Relaxed point defects in Ba13Ta16O48 (Fm-3m)

Each is one defect in a periodic cell, named by the atoms that it adds and removes. Nearby atoms may have rearranged, and its site needn't be the most stable one. Unless it was free, the lattice is the bulk crystal's, which may come from another functional.

One O vacancy (Ba13O47Ta16), relaxed in r2SCAN:
76
Lattice="-8.1144 0 8.1144 0 -8.1144 8.1144 16.2287 16.2287 -16.2287" pbc="T T T"
Ba 12.168 16.218 -12.166
Ta 10.173 14.17 -10.173
Ta 10.133 10.135 -10.124
O 10.115 12.173 -10.112
O 10.164 10.171 -8.12
Ba 12.168 12.177 -8.125
Ta 6.096 6.104 -6.093
O 8.114 6.054 -6.054
Ta 10.133 6.104 -6.093
O 6.064 8.109 -6.057
O 10.164 8.109 -6.057
Ta 6.112 10.134 -6.095
Ta 10.117 10.134 -6.095
O 12.158 10.098 -6.13
O 8.114 10.172 -6.057
O 10.117 12.173 -6.115
Ta 6.052 14.164 -6.052
O 8.114 14.195 -6.083
Ba 8.114 4.063 -4.052
O 6.113 6.117 -4.056
O 10.115 6.117 -4.056
Ba 4.061 8.104 -4.051
Ba 8.114 8.113 -4.089
O 6.112 10.114 -4.056
O 10.117 10.114 -4.056
O 8.114 2.06 -2.06
Ta 6.056 6.055 -2.059
Ta 6.052 10.177 -2.064
Ta 6.096 2.021 -2.01
O 2.003 4.057 -2.001
O 6.113 4.059 -1.997
O 4.058 6.115 -1.999
O 8.114 6.086 -2.028
O 6.081 8.118 -2.027
O 4.053 10.116 -2.004
O 8.114 10.146 -2.034
Ba 0 0.022 0.022
O 2.029 2.035 0.012
O 6.064 2.057 -0.006
Ba 8.114 4.026 -0.001
Ba 4.061 4.063 -0.011
O 2.06 6.053 0.002
O 6.081 6.087 0.003
Ba 4.013 8.112 -0.003
O -2.029 0.012 2.035
O 2.029 0.012 2.035
O 4.071 1.984 1.984
O -1.979 4.039 2.006
O 1.979 4.039 2.006
O 6.112 4.059 2
O 4.053 6.11 2.002
Ta 2.105 2.073 2.073
O -1.979 2.006 4.039
O 1.979 2.006 4.039
Ba 0 -4.055 4.06
O -2.003 -2.001 4.057
O 2.003 -2.001 4.057
Ba 0 -0.002 4.089
O -2.003 -4.058 6.113
O 0 -2.059 6.056
O -4.058 -1.999 6.115
Ta -2.018 -2.02 6.094
Ta 2.018 -2.02 6.094
O -6.081 0.003 6.087
O -2.06 0.002 6.053
O 2.06 0.002 6.053
O -4.053 2.002 6.11
O -2.029 -6.079 8.126
Ba 0 -4.026 8.112
O -2.06 -2.061 8.116
O -6.081 -2.027 8.118
Ba -4.013 -0.003 8.112
O -4.053 -2.004 10.116
Ta -2.105 -6.041 10.188
Ta -6.052 -2.064 10.177
Ta -6.052 -6.052 14.164
